Relaxed structures from a DFT study of these cases:
- the reaction O-H* + HfCp(NMe2)3 → O-Hf(NMe2)3* + CpH (HfCp(NMe2)3 = (cyclopentadienyl)tris(dimethylamido)hafnium) on hydroxylated monoclinic ZrO2(-111), with 4.5 bridging OH per nm²
- the reaction O-H* + HfCp(NMe2)3 → O-Hf(C5H5)(NMe2)2* + HNMe2 (HfCp(NMe2)3 = (cyclopentadienyl)tris(dimethylamido)hafnium) on hydroxylated monoclinic ZrO2(-111), with 4.5 bridging OH per nm²
- (cyclopentadienyl)tris(dimethylamido)hafnium adsorbed on hydroxylated monoclinic ZrO2(-111), with 4.5 bridging OH per nm²

They can include metastable forms and reference structures, such as a clean host or a free molecule. Learned potentials proposed many of the starting structures, and made any amorphous part.

A slab (C11H35HfN3O78Zr36), relaxed in r2SCAN+rVV10 with the first 45 atoms held:
164
Lattice="11.9703 0 0 -4.9808 11.1149 0 0 0 32.5" pbc="T T F"
H 0.136 2.003 6.001
H 6.455 5.707 6.001
H 0.808 9.414 6
H 7.439 2.71 6.131
H 1.79 6.416 6.131
H -3.862 10.115 6.135
O -0.314 2.757 6.399
O 6.005 6.461 6.4
O 0.357 10.167 6.4
O 7.946 3.331 6.665
O 2.297 7.037 6.664
O -3.355 10.739 6.665
O 10.665 0.424 7.316
O 5.014 4.129 7.315
O -0.636 7.834 7.316
O 4.15 0.677 7.63
O 8.146 0.699 7.563
Zr 9.684 2.355 7.648
O -1.501 4.382 7.631
O 2.496 4.404 7.561
Zr 4.033 6.059 7.648
O -3.154 8.109 7.562
O 4.819 8.087 7.63
Zr -1.617 9.764 7.648
Zr 3.741 2.632 8.046
Zr -1.91 6.337 8.046
Zr 4.411 10.042 8.046
Zr 6.226 0.108 8.101
Zr 0.575 3.813 8.1
Zr 6.894 7.518 8.101
O 1.75 2.014 8.175
O 8.07 5.719 8.178
O 2.42 9.424 8.178
Zr 0.501 0.4 8.405
Zr 6.821 4.106 8.405
Zr 1.17 7.811 8.405
O 5.89 2.14 8.743
O 0.24 5.845 8.743
O 6.559 9.55 8.743
O -0.659 2.231 9.026
O 5.661 5.936 9.027
O 0.01 9.641 9.027
O 8.57 3.07 9.241
O 2.919 6.775 9.241
O -2.731 10.48 9.24
O 3.792 3.003 9.986
O -1.849 6.721 9.997
O 4.474 10.439 9.97
O 6.67 0.199 10.309
O 1.035 3.896 10.326
O 7.36 7.6 10.313
O 0.247 0.313 10.547
O 6.566 4.028 10.545
O 0.905 7.723 10.547
Zr 5.559 2.034 10.838
Zr 6.234 9.437 10.835
Zr -0.096 5.744 10.863
O -1.403 4.175 11.006
O 4.918 7.872 10.997
O 4.247 0.458 11.054
Zr -0.28 2.336 11.172
Zr 6.041 6.049 11.173
Zr 2.973 7.26 11.247
Zr 0.388 9.749 11.182
Zr 8.622 3.569 11.258
Zr -2.677 10.946 11.281
O 9.746 1.737 11.419
O 4.09 5.428 11.408
O -1.557 9.13 11.427
Zr 8.423 0.172 11.548
Zr 2.772 3.866 11.581
Zr -2.868 7.563 11.593
O 2.456 9.293 11.837
O 1.792 1.844 11.899
O 8.111 5.595 11.894
O 7.306 1.999 12.09
O 1.654 5.705 12.111
O -4.003 9.394 12.098
O 4.532 2.89 12.421
O 5.177 10.289 12.395
O -1.098 6.603 12.488
O -0.223 2.859 13.188
O 6.111 6.545 13.188
O 0.431 10.173 13.232
O 9.013 3.669 13.389
O 3.347 7.364 13.378
O -2.303 10.985 13.509
O 8.099 0.058 13.649
O 2.416 3.747 13.674
O -3.13 7.52 13.721
Zr 1.526 1.764 14.014
Zr 7.831 5.483 14.033
Zr 2.229 9.171 13.97
O 0.213 0.199 14.141
O 6.593 3.858 14.155
Zr 7.786 2.093 14.303
Zr 4.598 3.28 14.349
Zr 2.105 5.79 14.304
O 0.92 7.589 14.255
Zr -3.611 9.501 14.326
Zr 5.227 10.679 14.326
Zr -1.057 6.998 14.454
O 4.155 5.212 14.732
O 6.445 8.906 14.698
O 9.829 1.53 14.794
Zr -1.347 3.557 14.773
Zr 4.971 7.252 14.801
O 5.86 1.511 14.86
O 0.169 5.21 14.868
Zr -0.546 11.034 14.898
O 3.337 1.757 15.041
O -2.329 5.486 15.117
O 3.986 9.185 15.117
O -1.583 8.962 15.329
O 6.611 6.145 15.671
O 1.239 9.979 15.655
O 0.391 2.533 15.764
O 8.627 3.166 16.013
O 3.038 6.837 16.002
O -3.354 10.513 16.244
H 0.901 3.143 16.308
H 1.756 10.429 16.326
H 8.18 3.9 16.449
H 2.63 7.601 16.423
H 8.352 7.808 16.353
H 0.973 0.062 16.487
H 6.997 6.366 16.539
H 0.557 8.011 16.641
N 4.243 0.053 17.263
H 2.633 1.448 17.283
H 0.302 6.389 17.349
H 6.338 9.344 17.33
C 8.02 7.853 17.391
H 4.232 2.173 17.475
C 0.395 7.466 17.572
C 3.612 1.3 17.731
Hf -2.115 9.388 17.652
H 6.212 0.687 17.79
C 6.788 8.48 17.795
H 0.921 10.05 18.009
C 0.483 11.044 18.077
H 8.992 5.982 18.155
C 8.186 6.697 18.236
H 1.311 7.569 18.179
N -0.76 7.977 18.265
H -4.49 11.004 18.674
H 3.498 1.281 18.82
C 6.303 7.798 18.898
H 5.238 0.102 19.136
C 7.162 6.698 19.17
H -0.958 6.184 19.364
N -2.701 10.179 19.431
C -0.92 7.271 19.527
H 5.428 8.069 19.473
C -3.916 10.954 19.6
H 1.29 0.868 19.92
H 7.045 5.993 19.982
H -1.843 7.556 20.031
H -0.072 7.468 20.2
H -4.574 10.502 20.354
H -0.99 9.669 20.549
C -1.942 10.185 20.666
H 3.253 0.099 20.995
H -2.498 9.696 21.48

A slab (C11H35HfN3O78Zr36), relaxed in r2SCAN+rVV10 with the first 45 atoms held:
164
Lattice="11.9703 0 0 -4.9808 11.1149 0 0 0 32.5" pbc="T T F"
H 0.136 2.003 6.001
H 6.455 5.707 6.001
H 0.808 9.414 6
H 7.439 2.71 6.131
H 1.79 6.416 6.131
H -3.862 10.115 6.135
O -0.314 2.757 6.399
O 6.005 6.461 6.4
O 0.357 10.167 6.4
O 7.946 3.331 6.665
O 2.297 7.037 6.664
O -3.355 10.739 6.665
O 10.665 0.424 7.316
O 5.014 4.129 7.315
O -0.636 7.834 7.316
O 4.15 0.677 7.63
O 8.146 0.699 7.563
Zr 9.684 2.355 7.648
O -1.501 4.382 7.631
O 2.496 4.404 7.561
Zr 4.033 6.059 7.648
O -3.154 8.109 7.562
O 4.819 8.087 7.63
Zr -1.617 9.764 7.648
Zr 3.741 2.632 8.046
Zr -1.91 6.337 8.046
Zr 4.411 10.042 8.046
Zr 6.226 0.108 8.101
Zr 0.575 3.813 8.1
Zr 6.894 7.518 8.101
O 1.75 2.014 8.175
O 8.07 5.719 8.178
O 2.42 9.424 8.178
Zr 0.501 0.4 8.405
Zr 6.821 4.106 8.405
Zr 1.17 7.811 8.405
O 5.89 2.14 8.743
O 0.24 5.845 8.743
O 6.559 9.55 8.743
O -0.659 2.231 9.026
O 5.661 5.936 9.027
O 0.01 9.641 9.027
O 8.57 3.07 9.241
O 2.919 6.775 9.241
O -2.731 10.48 9.24
O 3.802 3.024 9.992
O -1.855 6.723 9.98
O 4.465 10.42 9.993
O 6.687 0.194 10.327
O 1.034 3.893 10.312
O 7.35 7.607 10.307
O 0.243 0.317 10.548
O 6.561 4.016 10.541
O 0.914 7.73 10.544
Zr -0.089 5.734 10.842
Zr 6.226 9.441 10.847
Zr 5.556 2.036 10.861
O 4.244 0.471 11.01
O -1.402 4.165 11.017
O 4.911 7.873 11.019
Zr 6.046 6.037 11.133
Zr -0.279 2.341 11.173
Zr 0.388 9.751 11.172
Zr 8.624 3.548 11.259
Zr 2.963 7.254 11.271
Zr -2.683 10.973 11.259
O 9.741 1.718 11.416
O 4.105 5.438 11.439
O -1.559 9.145 11.415
Zr 8.424 0.154 11.597
Zr 2.78 3.867 11.589
Zr -2.873 7.575 11.576
O 1.784 1.888 11.887
O 8.103 5.575 11.866
O 2.451 9.274 11.9
O 7.304 1.992 12.12
O 1.65 5.693 12.082
O -4 9.406 12.104
O -1.121 6.602 12.419
O 4.55 2.903 12.468
O 5.208 10.283 12.458
O 6.138 6.588 13.149
O -0.231 2.804 13.2
O 0.45 10.265 13.19
O 9 3.657 13.394
O 3.312 7.345 13.449
O -2.315 11.079 13.385
O 8.094 0.04 13.709
O 2.471 3.778 13.706
O -3.205 7.459 13.682
Zr 1.516 1.783 14.027
Zr 7.882 5.471 14.007
Zr 2.189 9.184 14.036
O 6.574 3.91 14.239
O 0.913 7.598 14.25
O 0.264 0.176 14.268
Zr 7.756 2.089 14.332
Zr -3.516 9.509 14.315
Zr 4.589 3.317 14.426
Zr 2.077 5.765 14.353
Zr -1.074 6.971 14.369
Zr 5.262 10.669 14.4
O 0.115 5.168 14.725
Zr 5.073 7.266 14.679
O 9.831 1.507 14.807
Zr -1.345 3.549 14.8
O -1.466 8.952 14.757
Zr -0.678 10.973 14.773
O 5.839 1.518 14.868
O 4.173 5.336 14.888
O 6.528 8.902 14.85
O 3.332 1.771 15.078
O -2.351 5.474 15.119
O 3.997 9.116 15.124
O 6.748 6.273 15.737
O 0.41 2.586 15.755
O 1.053 9.988 15.769
O 8.629 3.145 16.024
O -2.636 10.562 16.024
O 2.298 6.502 16.309
H 7.277 6.889 16.256
H 1.555 10.619 16.297
H 0.923 3.143 16.354
H 8.183 3.892 16.438
H 1.606 7.17 16.395
H 1.884 0.179 16.452
H -0.734 7.106 16.795
H 4.853 3.069 16.856
H 5.134 4.796 17.226
H 2.778 2.058 17.374
H -1.052 4.732 17.383
H 5.128 7.194 17.512
H 2.991 8.823 17.544
C 4.692 3.877 17.607
C -0.298 7.242 17.814
H 0.385 8.094 17.751
N 3.296 4.024 17.943
C 2.746 2.711 18.256
N 0.332 6.049 18.291
C 4.445 7.351 18.337
C -0.634 4.98 18.379
H -1.157 7.549 18.433
C 3.332 8.216 18.368
H 5.292 3.527 18.466
H 1.718 2.791 18.609
Hf 2.387 5.795 18.603
H -0.186 4.081 18.803
H 3.322 2.205 19.047
H -1.501 5.252 19.003
C 4.553 6.718 19.6
C 2.735 8.105 19.644
H 5.304 5.997 19.891
H 1.853 8.629 19.983
N 1.84 4.801 20.351
C 3.497 7.19 20.408
H 3.696 3.811 20.489
H 0.041 5.813 20.738
C 2.826 4.053 21.102
C 0.779 5.197 21.25
H 3.294 6.892 21.425
H 2.414 3.108 21.491
H 0.264 4.323 21.68
H 3.188 4.619 21.979
H 1.166 5.779 22.106

A slab (C11H35HfN3O78Zr36), relaxed in r2SCAN+rVV10 with the first 45 atoms held:
164
Lattice="11.9703 0 0 -4.9808 11.1149 0 0 0 32.5" pbc="T T F"
H 0.136 2.003 6.001
H 6.455 5.707 6.001
H 0.808 9.414 6
H 7.439 2.71 6.131
H 1.79 6.416 6.131
H -3.862 10.115 6.135
O -0.314 2.757 6.399
O 6.005 6.461 6.4
O 0.357 10.167 6.4
O 7.946 3.331 6.665
O 2.297 7.037 6.664
O -3.355 10.739 6.665
O 10.665 0.424 7.316
O 5.014 4.129 7.315
O -0.636 7.834 7.316
O 4.15 0.677 7.63
O 8.146 0.699 7.563
Zr 9.684 2.355 7.648
O -1.501 4.382 7.631
O 2.496 4.404 7.561
Zr 4.033 6.059 7.648
O -3.154 8.109 7.562
O 4.819 8.087 7.63
Zr -1.617 9.764 7.648
Zr 3.741 2.632 8.046
Zr -1.91 6.337 8.046
Zr 4.411 10.042 8.046
Zr 6.226 0.108 8.101
Zr 0.575 3.813 8.1
Zr 6.894 7.518 8.101
O 1.75 2.014 8.175
O 8.07 5.719 8.178
O 2.42 9.424 8.178
Zr 0.501 0.4 8.405
Zr 6.821 4.106 8.405
Zr 1.17 7.811 8.405
O 5.89 2.14 8.743
O 0.24 5.845 8.743
O 6.559 9.55 8.743
O -0.659 2.231 9.026
O 5.661 5.936 9.027
O 0.01 9.641 9.027
O 8.57 3.07 9.241
O 2.919 6.775 9.241
O -2.731 10.48 9.24
O 3.79 3.015 9.975
O -1.863 6.696 10.012
O 4.479 10.421 9.985
O 6.678 0.182 10.298
O 1.018 3.916 10.317
O 7.37 7.594 10.343
O 0.243 0.307 10.546
O 6.572 4.03 10.54
O 0.907 7.72 10.544
Zr 5.556 2.03 10.836
Zr -0.11 5.745 10.873
Zr 6.241 9.437 10.856
O 4.249 0.467 11.038
O 4.926 7.88 11.023
O -1.411 4.165 11.061
Zr -0.272 2.337 11.157
Zr 6.045 6.042 11.169
Zr 2.972 7.269 11.249
Zr 0.388 9.737 11.156
Zr 8.615 3.537 11.288
Zr -2.679 10.958 11.252
O 9.752 1.724 11.436
O 4.082 5.455 11.387
O -1.572 9.125 11.398
Zr 8.425 0.158 11.555
Zr 2.773 3.886 11.561
Zr -2.854 7.545 11.645
O 1.793 1.879 11.849
O 8.101 5.547 11.938
O 2.459 9.289 11.862
O 7.288 1.983 12.062
O 1.649 5.714 12.127
O -3.992 9.392 12.138
O 4.563 2.993 12.39
O 5.227 10.309 12.448
O -1.09 6.595 12.518
O -0.2 2.827 13.18
O 6.072 6.474 13.204
O 0.424 10.128 13.167
O 3.329 7.378 13.382
O -2.312 11.081 13.385
O 8.901 3.589 13.502
O 8.113 0.046 13.646
O 2.45 3.755 13.658
O -3.234 7.433 13.76
Zr 1.549 1.783 14.005
Zr 2.175 9.19 14.001
Zr 7.811 5.439 14.067
O 0.253 0.192 14.246
Zr 4.558 3.259 14.344
Zr 2.138 5.801 14.314
Zr -3.551 9.497 14.319
O 5.651 1.422 14.426
Zr 7.677 1.98 14.352
O 0.948 7.581 14.371
Zr 5.253 10.729 14.386
Zr -1.054 6.943 14.52
O 6.585 3.834 14.559
Zr -0.688 10.962 14.733
Zr -1.254 3.534 14.781
O 4.153 5.242 14.801
Zr 4.965 7.281 14.776
O -1.468 8.927 14.784
O 9.78 1.608 14.928
O 0.23 5.163 14.904
O 6.499 8.935 14.879
O -2.338 5.376 15.098
O 4 9.215 15.081
O 3.3 1.801 15.163
O 0.496 2.546 15.693
O 1.121 10.131 15.711
O 6.699 6.355 15.789
O 3.101 6.961 16.015
O -2.667 10.566 16.022
H 7.181 7.118 16.131
H 1.69 10.852 16.058
O 7.486 1.438 16.349
H 0.946 3.161 16.308
H 2.715 7.782 16.339
H 1.863 0.222 16.387
H 6.636 1.673 16.733
H 8.172 3.736 16.657
H 0.626 8.324 16.86
H -1.981 8.591 17.047
H 11.112 1.613 17.314
N 10.207 3.523 17.31
N -0.828 6.834 17.342
H -2.918 7.11 17.303
H 9.345 1.595 17.374
H 3.431 4.041 17.459
C 8.833 4.045 17.469
H 8.822 5.136 17.478
H 2.737 5.644 17.557
C -2.016 7.652 17.603
C 10.238 2.103 17.737
C 0.377 7.613 17.653
H 1.247 6.95 17.772
H 2.196 2.105 17.901
N 1.393 4.052 17.998
C 2.715 4.662 18.019
Hf -0.475 4.942 18.215
H 8.378 3.677 18.394
H 0.596 2.181 18.638
C 1.546 2.705 18.552
H 0.269 8.188 18.583
H -2.118 7.909 18.667
H 10.268 2.016 18.831
H 3.098 4.734 19.049
H 2.018 2.738 19.545
H 9.027 6.076 19.913
C -1.994 5.618 20.146
H 9.476 3.454 20.238
C -1.756 4.236 20.306
C -0.766 6.29 20.336
H -0.615 7.357 20.282
C -0.389 4.054 20.598
C 0.23 5.325 20.606
H 0.098 3.109 20.778
H 1.278 5.522 20.783

A slab (C11H35HfN3O78Zr36), relaxed in r2SCAN+rVV10 with the first 45 atoms held:
164
Lattice="11.9703 0 0 -4.9808 11.1149 0 0 0 32.5" pbc="T T F"
H 0.136 2.003 6.001
H 6.455 5.707 6.001
H 0.808 9.414 6
H 7.439 2.71 6.131
H 1.79 6.416 6.131
H -3.862 10.115 6.135
O -0.314 2.757 6.399
O 6.005 6.461 6.4
O 0.357 10.167 6.4
O 7.946 3.331 6.665
O 2.297 7.037 6.664
O -3.355 10.739 6.665
O 10.665 0.424 7.316
O 5.014 4.129 7.315
O -0.636 7.834 7.316
O 4.15 0.677 7.63
O 8.146 0.699 7.563
Zr 9.684 2.355 7.648
O -1.501 4.382 7.631
O 2.496 4.404 7.561
Zr 4.033 6.059 7.648
O -3.154 8.109 7.562
O 4.819 8.087 7.63
Zr -1.617 9.764 7.648
Zr 3.741 2.632 8.046
Zr -1.91 6.337 8.046
Zr 4.411 10.042 8.046
Zr 6.226 0.108 8.101
Zr 0.575 3.813 8.1
Zr 6.894 7.518 8.101
O 1.75 2.014 8.175
O 8.07 5.719 8.178
O 2.42 9.424 8.178
Zr 0.501 0.4 8.405
Zr 6.821 4.106 8.405
Zr 1.17 7.811 8.405
O 5.89 2.14 8.743
O 0.24 5.845 8.743
O 6.559 9.55 8.743
O -0.659 2.231 9.026
O 5.661 5.936 9.027
O 0.01 9.641 9.027
O 8.57 3.07 9.241
O 2.919 6.775 9.241
O -2.731 10.48 9.24
O 3.786 2.98 9.996
O -1.846 6.721 9.99
O 4.459 10.423 9.979
O 6.673 0.199 10.319
O 1.039 3.889 10.329
O 7.35 7.592 10.304
O 0.248 0.32 10.541
O 6.562 4.017 10.542
O 0.912 7.723 10.548
Zr 5.557 2.028 10.844
Zr 6.229 9.439 10.839
Zr -0.089 5.74 10.858
O -1.395 4.177 11.024
O 4.921 7.874 11.042
O 4.247 0.457 11.08
Zr -0.279 2.334 11.173
Zr 6.04 6.034 11.162
Zr 2.972 7.247 11.245
Zr 0.394 9.75 11.184
Zr 8.624 3.569 11.251
Zr -2.688 10.944 11.292
O 9.734 1.747 11.394
O 4.076 5.416 11.383
O -1.55 9.136 11.443
Zr 8.43 0.175 11.572
Zr 2.772 3.849 11.601
Zr -2.877 7.569 11.574
O 1.777 1.836 11.926
O 8.11 5.589 11.876
O 2.471 9.28 11.859
O 7.306 2.007 12.108
O 1.649 5.691 12.122
O -4.008 9.393 12.071
O 4.557 2.907 12.443
O 5.231 10.388 12.398
O -1.092 6.615 12.462
O -0.239 2.787 13.204
O 6.07 6.415 13.179
O 0.482 10.198 13.228
O 8.983 3.68 13.388
O 3.329 7.337 13.376
O -2.382 11.013 13.528
O 8.092 0.037 13.679
O 2.423 3.732 13.696
O -3.176 7.461 13.677
Zr 7.828 5.481 14.026
Zr 2.224 9.146 13.983
Zr 1.484 1.742 14.066
Zr 7.802 2.1 14.297
O 6.595 3.872 14.347
Zr 2.11 5.771 14.316
O 0.929 7.597 14.283
Zr 4.595 3.243 14.384
Zr -1.074 7.01 14.41
Zr -3.614 9.401 14.392
Zr 5.234 10.654 14.352
O 0.266 0.128 14.521
O 6.34 8.822 14.48
O 9.83 1.538 14.74
O 5.87 1.451 14.798
Zr -1.353 3.565 14.792
O 0.175 5.221 14.836
O 4.169 5.18 14.792
Zr 4.966 7.234 14.756
Zr -0.607 10.981 14.831
O -1.496 9.034 14.972
O 3.307 1.731 15.092
O -2.324 5.489 15.103
O 3.971 9.162 15.104
O 6.757 6.386 15.735
O 0.371 2.625 15.78
O 1.245 9.99 15.846
H 1.812 10.771 15.922
O 8.7 3.149 16.034
O 3.049 6.856 16.017
H 7.32 7.082 16.126
H 0.876 3.254 16.306
H 8.258 3.904 16.439
H 2.698 7.663 16.415
O -3.778 8.953 16.394
H 0.568 7.313 16.453
H 8.152 0.455 16.724
H 7.336 9.144 16.786
H 4.54 2.265 17.032
H 4.574 10.562 17.126
N 4.335 0.154 17.235
H -1.871 8.318 17.162
H 2.422 1.064 17.369
H 6.045 1.434 17.431
C 0.21 7.535 17.445
H -2.567 10.409 17.478
C 3.672 11.047 17.547
C 4.962 1.433 17.612
C 2.961 0.191 17.762
C -1.045 8.068 17.811
H 9.014 0.732 18.214
Hf 0.76 9.846 18.227
N 2.824 10.11 18.228
H 2.012 7.02 18.646
C 1.002 7.401 18.612
H 4.79 1.649 18.67
H 2.965 0.274 18.858
H 4.408 8.901 18.944
C -1.024 8.28 19.202
C 3.576 9.518 19.322
H 7.259 0.98 19.562
C 0.239 7.879 19.702
H -1.847 8.68 19.772
H 2.944 8.884 19.944
H 4.013 10.287 19.976
N 0.649 10.83 20.056
C 6.556 0.795 20.372
H 6.023 1.736 20.574
H 0.564 7.937 20.729
H -0.965 9.903 21.066
C -0.244 10.704 21.19
H 7.133 0.563 21.279
H 4.17 0.519 21.359
H 0.318 10.513 22.119

A slab (C11H35HfN3O78Zr36), relaxed in r2SCAN+rVV10 with the first 45 atoms held:
164
Lattice="11.9703 0 0 -4.9808 11.1149 0 0 0 32.5" pbc="T T F"
H 0.136 2.003 6.001
H 6.455 5.707 6.001
H 0.808 9.414 6
H 7.439 2.71 6.131
H 1.79 6.416 6.131
H -3.862 10.115 6.135
O -0.314 2.757 6.399
O 6.005 6.461 6.4
O 0.357 10.167 6.4
O 7.946 3.331 6.665
O 2.297 7.037 6.664
O -3.355 10.739 6.665
O 10.665 0.424 7.316
O 5.014 4.129 7.315
O -0.636 7.834 7.316
O 4.15 0.677 7.63
O 8.146 0.699 7.563
Zr 9.684 2.355 7.648
O -1.501 4.382 7.631
O 2.496 4.404 7.561
Zr 4.033 6.059 7.648
O -3.154 8.109 7.562
O 4.819 8.087 7.63
Zr -1.617 9.764 7.648
Zr 3.741 2.632 8.046
Zr -1.91 6.337 8.046
Zr 4.411 10.042 8.046
Zr 6.226 0.108 8.101
Zr 0.575 3.813 8.1
Zr 6.894 7.518 8.101
O 1.75 2.014 8.175
O 8.07 5.719 8.178
O 2.42 9.424 8.178
Zr 0.501 0.4 8.405
Zr 6.821 4.106 8.405
Zr 1.17 7.811 8.405
O 5.89 2.14 8.743
O 0.24 5.845 8.743
O 6.559 9.55 8.743
O -0.659 2.231 9.026
O 5.661 5.936 9.027
O 0.01 9.641 9.027
O 8.57 3.07 9.241
O 2.919 6.775 9.241
O -2.731 10.48 9.24
O 3.798 3.015 9.986
O -1.854 6.721 9.986
O 4.467 10.422 9.989
O 6.686 0.195 10.319
O 1.033 3.898 10.314
O 7.355 7.607 10.318
O 0.243 0.315 10.546
O 6.561 4.019 10.545
O 0.91 7.727 10.546
Zr 5.563 2.03 10.844
Zr -0.091 5.735 10.842
Zr 6.232 9.441 10.844
O 4.247 0.464 11.012
O -1.405 4.166 11.009
O 4.915 7.875 11.008
Zr -0.285 2.339 11.17
Zr 6.035 6.045 11.167
Zr 0.389 9.75 11.176
Zr 8.619 3.555 11.262
Zr 2.966 7.27 11.265
Zr -2.68 10.968 11.264
O 9.742 1.724 11.422
O 4.093 5.435 11.425
O -1.557 9.136 11.427
Zr 8.423 0.155 11.588
Zr 2.774 3.866 11.578
Zr -2.877 7.57 11.585
O 1.776 1.877 11.885
O 8.094 5.578 11.885
O 2.443 9.288 11.892
O 7.302 1.994 12.113
O 1.653 5.698 12.1
O -3.997 9.409 12.114
O 4.538 2.887 12.433
O -1.124 6.574 12.434
O 5.215 10.29 12.443
O -0.226 2.834 13.199
O 6.098 6.553 13.194
O 0.45 10.261 13.202
O 8.997 3.657 13.397
O 3.353 7.374 13.399
O -2.305 11.081 13.401
O 8.107 0.051 13.689
O 2.448 3.758 13.685
O -3.212 7.459 13.688
Zr 1.529 1.784 14.026
Zr 7.851 5.487 14.024
Zr 2.191 9.197 14.054
O 0.93 7.574 14.19
O 0.273 0.183 14.274
Zr 7.767 2.085 14.328
O 6.591 3.892 14.259
Zr 2.108 5.79 14.311
Zr -3.528 9.499 14.327
Zr 4.599 3.268 14.37
Zr -1.052 6.973 14.371
Zr 5.273 10.674 14.379
O 5.829 1.515 14.828
O 9.84 1.516 14.816
Zr -1.349 3.544 14.789
O 4.194 5.232 14.799
Zr 4.974 7.246 14.772
O -1.476 8.927 14.777
Zr -0.666 10.963 14.789
O 0.196 5.194 14.871
O 6.516 8.905 14.877
O 3.321 1.776 15.128
O -2.323 5.471 15.115
O 4.002 9.176 15.134
O 1.041 9.96 15.713
O 0.396 2.573 15.774
O 6.712 6.272 15.77
O 8.657 3.159 16.033
O 2.941 6.826 16.024
O -2.629 10.545 16.047
H 0.909 3.228 16.26
H 7.216 6.927 16.266
H 1.901 0.188 16.438
H 8.207 3.923 16.412
H 2.434 7.486 16.517
H 1.357 10.097 16.64
H -0.225 7.163 16.814
H 7.148 1.101 16.941
H 8.532 0.158 17.515
H 4.605 9.232 17.536
H 4.959 0.619 17.559
H -0.409 8.734 17.598
H 1.213 5.489 17.657
C 7.584 0.604 17.816
C -0.253 7.673 17.794
H 4.035 6.74 18.27
H -1.128 7.28 18.331
N 1.677 10.719 18.333
C 5.349 0.229 18.515
N 0.982 7.408 18.507
H 7.792 1.395 18.55
C 1.167 5.975 18.642
C 4.423 8.907 18.552
C 4.12 7.582 18.94
H -0.363 10.642 18.918
H 5.408 1.089 19.196
H 0.329 5.524 19.194
H 2.087 5.742 19.177
Hf 2.017 8.944 19.374
C 4.392 9.722 19.711
H 4.57 10.787 19.743
C 3.884 7.58 20.335
C 4.058 8.904 20.813
H 3.614 6.724 20.937
H -0.324 7.508 20.937
N 0.831 9.252 20.998
H 1.796 11.086 21.363
C -0.157 8.373 21.581
H -1.12 8.888 21.716
H 3.942 9.228 21.837
C 1.061 10.418 21.825
H 0.137 10.999 21.965
H 0.152 8.006 22.573
H 1.433 10.152 22.827
